Relaxed structures from a DFT study of the reaction ZnEt2 → ZnEt* + Et* (dissociative adsorption) on Ru(0001), with a quarter layer of O in hcp hollows (2×2)

They can include metastable forms and reference structures, such as a clean host or a free molecule. Learned potentials proposed many of the starting structures, and made any amorphous part.

A slab (C4H10O4Ru64Zn), relaxed in r2SCAN+rVV10 with the first 32 atoms held:
83
Lattice="10.788 0 0 -5.394 9.3427 0 0 0 25" pbc="T T F"
Ru 0 1.557 6
Ru 2.697 1.557 6
Ru 5.394 1.557 6
Ru 8.091 1.557 6
Ru -1.348 3.893 6
Ru 1.348 3.893 6
Ru 4.045 3.893 6
Ru 6.743 3.893 6
Ru -2.697 6.228 6
Ru 0 6.228 6
Ru 2.697 6.228 6
Ru 5.394 6.228 6
Ru -4.045 8.564 6
Ru -1.348 8.564 6
Ru 1.348 8.564 6
Ru 4.045 8.564 6
Ru 1.348 0.779 8.126
Ru 4.045 0.779 8.126
Ru 6.743 0.779 8.126
Ru 9.44 0.779 8.126
Ru 0 3.114 8.126
Ru 2.697 3.114 8.126
Ru 5.394 3.114 8.126
Ru 8.091 3.114 8.126
Ru -1.348 5.45 8.126
Ru 1.348 5.45 8.126
Ru 4.045 5.45 8.126
Ru 6.743 5.45 8.126
Ru -2.697 7.786 8.126
Ru 0 7.786 8.126
Ru 2.697 7.786 8.126
Ru 5.394 7.786 8.126
Ru -0.006 1.56 10.219
Ru 5.39 1.559 10.217
Ru -2.7 6.232 10.213
Ru 2.692 6.232 10.219
Ru 2.693 1.53 10.278
Ru 8.088 1.531 10.285
Ru -1.327 3.909 10.28
Ru 1.32 3.909 10.278
Ru 4.067 3.908 10.279
Ru 6.716 3.907 10.276
Ru -0.003 6.201 10.275
Ru 5.39 6.204 10.272
Ru -4.026 8.582 10.277
Ru -1.374 8.582 10.273
Ru 1.371 8.582 10.281
Ru 4.019 8.582 10.284
Ru 2.693 3.116 12.274
Ru 8.086 3.126 12.309
Ru 6.664 5.404 12.34
Ru -0.006 7.787 12.271
Ru 5.395 7.787 12.307
Ru 1.43 0.745 12.367
Ru 3.963 0.734 12.371
Ru 6.816 0.727 12.367
Ru 9.358 0.736 12.369
Ru 0.007 3.209 12.366
Ru 5.383 3.208 12.366
Ru -1.267 5.417 12.365
Ru 1.263 5.406 12.371
Ru 4.116 5.396 12.361
Ru -2.683 7.881 12.356
Ru 2.685 7.878 12.368
O 0 1.564 13.5
O 5.388 1.561 13.499
O -2.695 6.239 13.536
O 2.693 6.225 13.497
H 6.113 7.834 14.12
H 8.486 3.503 14.244
H 4.561 7.017 14.714
H 7.046 2.591 14.897
C 5.542 7.402 15.003
C 7.953 3.13 15.171
Zn 6.686 5.826 15.337
H 8.666 2.407 15.583
H 4.747 9.328 15.666
C 5.401 8.526 16.023
C 7.67 4.314 16.084
H -4.421 8.976 16.265
H -2.173 4.732 16.45
H 7.128 3.952 16.963
H 4.972 8.139 16.95

A slab (C4H10O4Ru64Zn), relaxed in r2SCAN+rVV10 with the first 32 atoms held:
83
Lattice="10.788 0 0 -5.394 9.3427 0 0 0 25" pbc="T T F"
Ru 0 1.557 6
Ru 2.697 1.557 6
Ru 5.394 1.557 6
Ru 8.091 1.557 6
Ru -1.348 3.893 6
Ru 1.349 3.893 6
Ru 4.046 3.893 6
Ru 6.743 3.893 6
Ru -2.697 6.229 6
Ru 0 6.229 6
Ru 2.697 6.229 6
Ru 5.394 6.229 6
Ru -4.045 8.564 6
Ru -1.348 8.564 6
Ru 1.349 8.564 6
Ru 4.046 8.564 6
Ru 1.349 0.779 8.126
Ru 4.045 0.779 8.126
Ru 6.743 0.779 8.126
Ru 9.44 0.779 8.126
Ru 0 3.114 8.126
Ru 2.697 3.114 8.126
Ru 5.394 3.114 8.126
Ru 8.091 3.114 8.126
Ru -1.348 5.45 8.126
Ru 1.349 5.45 8.126
Ru 4.046 5.45 8.126
Ru 6.743 5.45 8.126
Ru -2.697 7.786 8.126
Ru 0 7.786 8.126
Ru 2.697 7.786 8.126
Ru 5.394 7.786 8.126
Ru -0.002 1.56 10.213
Ru 5.384 1.563 10.208
Ru -2.701 6.231 10.221
Ru 2.692 6.228 10.214
Ru 2.696 1.531 10.278
Ru 8.089 1.53 10.273
Ru -1.327 3.909 10.273
Ru 1.325 3.907 10.275
Ru 4.066 3.904 10.278
Ru 6.72 3.906 10.28
Ru -0.004 6.2 10.274
Ru 5.392 6.221 10.281
Ru -4.036 8.573 10.277
Ru -1.369 8.577 10.278
Ru 1.365 8.58 10.27
Ru 4.029 8.578 10.261
Ru 2.692 3.113 12.275
Ru 8.093 3.106 12.279
Ru 0.004 7.786 12.28
Ru 1.422 0.742 12.364
Ru 3.964 0.732 12.369
Ru 6.791 0.748 12.366
Ru 9.374 0.749 12.374
Ru -0.005 3.209 12.364
Ru 5.392 3.207 12.369
Ru -1.266 5.402 12.363
Ru 1.264 5.405 12.367
Ru 4.111 5.397 12.36
Ru 6.664 5.393 12.367
Ru 5.398 7.775 12.356
Ru -2.689 7.879 12.364
Ru 2.686 7.856 12.36
O 0.015 1.588 13.51
O 5.36 1.575 13.515
O -2.675 6.223 13.485
O 2.687 6.202 13.508
C 5.482 7.454 14.492
Zn 8.051 0.064 14.556
H 5.875 6.443 14.656
H 4.432 7.418 14.802
H -3.461 8.459 15.08
H 0.488 0.113 15.264
C -4.524 8.437 15.344
H 2.244 6.902 16.258
H 0.742 7.809 16.35
H -4.584 8.143 16.399
C 2.53 9.057 16.468
C 1.765 7.762 16.732
H 7.433 0.572 16.934
H 3.548 9.008 16.866
H 1.699 7.55 17.804

A slab (C4H10O4Ru64Zn), relaxed in r2SCAN+rVV10 with the first 32 atoms held:
83
Lattice="10.788 0 0 -5.394 9.3427 0 0 0 25" pbc="T T F"
Ru 0 1.557 6
Ru 2.697 1.557 6
Ru 5.394 1.557 6
Ru 8.091 1.557 6
Ru -1.348 3.893 6
Ru 1.349 3.893 6
Ru 4.046 3.893 6
Ru 6.743 3.893 6
Ru -2.697 6.229 6
Ru 0 6.229 6
Ru 2.697 6.229 6
Ru 5.394 6.229 6
Ru -4.045 8.564 6
Ru -1.348 8.564 6
Ru 1.349 8.564 6
Ru 4.046 8.564 6
Ru 1.349 0.779 8.126
Ru 4.045 0.779 8.126
Ru 6.743 0.779 8.126
Ru 9.44 0.779 8.126
Ru 0 3.114 8.126
Ru 2.697 3.114 8.126
Ru 5.394 3.114 8.126
Ru 8.091 3.114 8.126
Ru -1.348 5.45 8.126
Ru 1.349 5.45 8.126
Ru 4.046 5.45 8.126
Ru 6.743 5.45 8.126
Ru -2.697 7.786 8.126
Ru 0 7.786 8.126
Ru 2.697 7.786 8.126
Ru 5.394 7.786 8.126
Ru -0.007 1.562 10.216
Ru 5.393 1.563 10.208
Ru -2.704 6.229 10.213
Ru 2.691 6.23 10.221
Ru 2.695 1.535 10.271
Ru 8.083 1.534 10.278
Ru -1.328 3.906 10.276
Ru 1.321 3.909 10.273
Ru 4.063 3.907 10.278
Ru 6.715 3.906 10.278
Ru -0.003 6.202 10.273
Ru 5.391 6.216 10.277
Ru -4.029 8.571 10.26
Ru -1.375 8.577 10.274
Ru 1.367 8.579 10.28
Ru 4.034 8.569 10.28
Ru 2.691 3.112 12.279
Ru 8.086 3.119 12.276
Ru -0.013 7.788 12.28
Ru 6.815 0.736 12.368
Ru 9.353 0.747 12.359
Ru 1.406 0.754 12.359
Ru 3.988 0.752 12.365
Ru -0.003 3.21 12.367
Ru 5.388 3.21 12.37
Ru -1.272 5.408 12.364
Ru 1.259 5.401 12.364
Ru 4.115 5.398 12.364
Ru 6.668 5.405 12.365
Ru 5.374 7.79 12.355
Ru -2.696 7.859 12.375
Ru 2.68 7.883 12.367
O -0.027 1.579 13.507
O 5.416 1.579 13.516
O -2.686 6.2 13.51
O 2.674 6.216 13.485
C 5.054 7.89 14.49
Zn 2.773 0 14.555
H 3.983 8.066 14.655
H 5.555 8.814 14.798
H 4.974 5.797 15.098
H 6.575 6.525 15.259
C 5.505 6.721 15.348
H 0.763 1.571 16.236
H 2.267 2.478 16.265
H 5.293 6.934 16.403
C 2.54 0.319 16.46
C 1.755 1.61 16.69
H 3.533 0.367 16.914
H -3.368 8.796 16.887
H 1.619 1.808 17.759

A slab (C4H10O4Ru64Zn), relaxed in r2SCAN+rVV10 with the first 32 atoms held:
83
Lattice="10.788 0 0 -5.394 9.3427 0 0 0 25" pbc="T T F"
Ru 0 1.557 6
Ru 2.697 1.557 6
Ru 5.394 1.557 6
Ru 8.091 1.557 6
Ru -1.348 3.893 6
Ru 1.349 3.893 6
Ru 4.046 3.893 6
Ru 6.743 3.893 6
Ru -2.697 6.229 6
Ru 0 6.229 6
Ru 2.697 6.229 6
Ru 5.394 6.229 6
Ru -4.045 8.564 6
Ru -1.348 8.564 6
Ru 1.349 8.564 6
Ru 4.046 8.564 6
Ru 1.349 0.779 8.126
Ru 4.045 0.779 8.126
Ru 6.743 0.779 8.126
Ru 9.44 0.779 8.126
Ru 0 3.114 8.126
Ru 2.697 3.114 8.126
Ru 5.394 3.114 8.126
Ru 8.091 3.114 8.126
Ru -1.348 5.45 8.126
Ru 1.349 5.45 8.126
Ru 4.046 5.45 8.126
Ru 6.743 5.45 8.126
Ru -2.697 7.786 8.126
Ru 0 7.786 8.126
Ru 2.697 7.786 8.126
Ru 5.394 7.786 8.126
Ru -0.006 1.56 10.215
Ru 5.393 1.563 10.208
Ru -2.702 6.228 10.212
Ru 2.691 6.232 10.221
Ru 2.694 1.534 10.271
Ru 8.086 1.531 10.278
Ru -1.329 3.908 10.275
Ru 1.324 3.909 10.274
Ru 4.063 3.907 10.282
Ru 6.717 3.903 10.279
Ru -0.002 6.201 10.274
Ru 5.391 6.222 10.282
Ru -4.031 8.574 10.26
Ru -1.374 8.576 10.273
Ru 1.366 8.579 10.277
Ru 4.03 8.573 10.278
Ru 2.689 3.107 12.282
Ru 8.09 3.113 12.275
Ru -0.009 7.788 12.279
Ru 3.994 0.748 12.363
Ru 6.815 0.734 12.369
Ru 9.358 0.743 12.365
Ru 1.397 0.752 12.36
Ru -0.001 3.214 12.365
Ru 5.391 3.21 12.37
Ru -1.273 5.41 12.366
Ru 1.259 5.404 12.365
Ru 4.118 5.395 12.367
Ru 6.673 5.4 12.36
Ru 5.383 7.776 12.357
Ru -2.691 7.866 12.372
Ru 2.683 7.881 12.365
O -0.021 1.592 13.508
O 5.417 1.579 13.516
O -2.695 6.203 13.509
O 2.67 6.226 13.485
Zn 2.729 0.059 14.548
C 5.309 7.45 14.493
H 4.906 6.443 14.661
H 6.361 7.399 14.796
H 3.481 8.467 15.109
H 10.327 0.117 15.258
C 4.548 8.443 15.353
H 1.174 2.213 16.037
H 2.861 2.707 15.951
C 2.584 0.588 16.413
H 4.627 8.156 16.409
C 2.16 2.056 16.482
H 3.558 0.43 16.885
H -3.53 9.281 16.916
H 2.113 2.412 17.517

A slab (C4H10O4Ru64Zn), relaxed in r2SCAN+rVV10 with the first 32 atoms held:
83
Lattice="10.788 0 0 -5.394 9.3427 0 0 0 25" pbc="T T F"
Ru 0 1.557 6
Ru 2.697 1.557 6
Ru 5.394 1.557 6
Ru 8.091 1.557 6
Ru -1.348 3.893 6
Ru 1.348 3.893 6
Ru 4.045 3.893 6
Ru 6.743 3.893 6
Ru -2.697 6.228 6
Ru 0 6.228 6
Ru 2.697 6.228 6
Ru 5.394 6.228 6
Ru -4.045 8.564 6
Ru -1.348 8.564 6
Ru 1.348 8.564 6
Ru 4.045 8.564 6
Ru 1.348 0.779 8.126
Ru 4.045 0.779 8.126
Ru 6.743 0.779 8.126
Ru 9.44 0.779 8.126
Ru 0 3.114 8.126
Ru 2.697 3.114 8.126
Ru 5.394 3.114 8.126
Ru 8.091 3.114 8.126
Ru -1.348 5.45 8.126
Ru 1.348 5.45 8.126
Ru 4.045 5.45 8.126
Ru 6.743 5.45 8.126
Ru -2.697 7.786 8.126
Ru 0 7.786 8.126
Ru 2.697 7.786 8.126
Ru 5.394 7.786 8.126
Ru -0.003 1.563 10.238
Ru 5.383 1.555 10.217
Ru -2.696 6.229 10.211
Ru 2.69 6.234 10.212
Ru 2.686 1.539 10.262
Ru 8.086 1.528 10.27
Ru -1.323 3.908 10.269
Ru 1.321 3.911 10.269
Ru 4.069 3.917 10.268
Ru 6.712 3.902 10.264
Ru -0.002 6.204 10.27
Ru 5.392 6.204 10.27
Ru -4.004 8.579 10.281
Ru -1.378 8.562 10.262
Ru 1.374 8.58 10.273
Ru 4.018 8.579 10.278
Ru 4.02 0.77 12.321
Ru 2.7 3.131 12.268
Ru 8.082 3.118 12.268
Ru -0.008 7.788 12.266
Ru 5.391 7.784 12.294
Ru 6.817 0.734 12.372
Ru 9.34 0.741 12.356
Ru 1.424 0.759 12.407
Ru -0.009 3.227 12.369
Ru 5.389 3.179 12.371
Ru -1.278 5.411 12.367
Ru 1.269 5.409 12.37
Ru 4.101 5.415 12.375
Ru 6.688 5.41 12.359
Ru 2.686 7.877 12.369
Ru -2.714 7.89 12.455
O 5.405 1.528 13.54
O -0.073 1.602 13.495
O -2.671 6.173 13.537
O 2.668 6.253 13.523
H 5.266 8.07 14.326
C -3.4 8.789 14.323
H 1.883 0.555 14.429
Zn 5.351 4.59 14.543
C -4.583 8.08 14.949
H -2.474 8.613 14.879
H 6.446 7.049 15.201
H -4.934 8.594 15.851
H 7.666 3.474 16.172
H -2.938 5.218 16.177
C 5.784 4.547 16.442
C 7.294 4.394 16.631
H 5.243 3.708 16.887
H 5.41 5.458 16.919
H 7.567 4.359 17.691
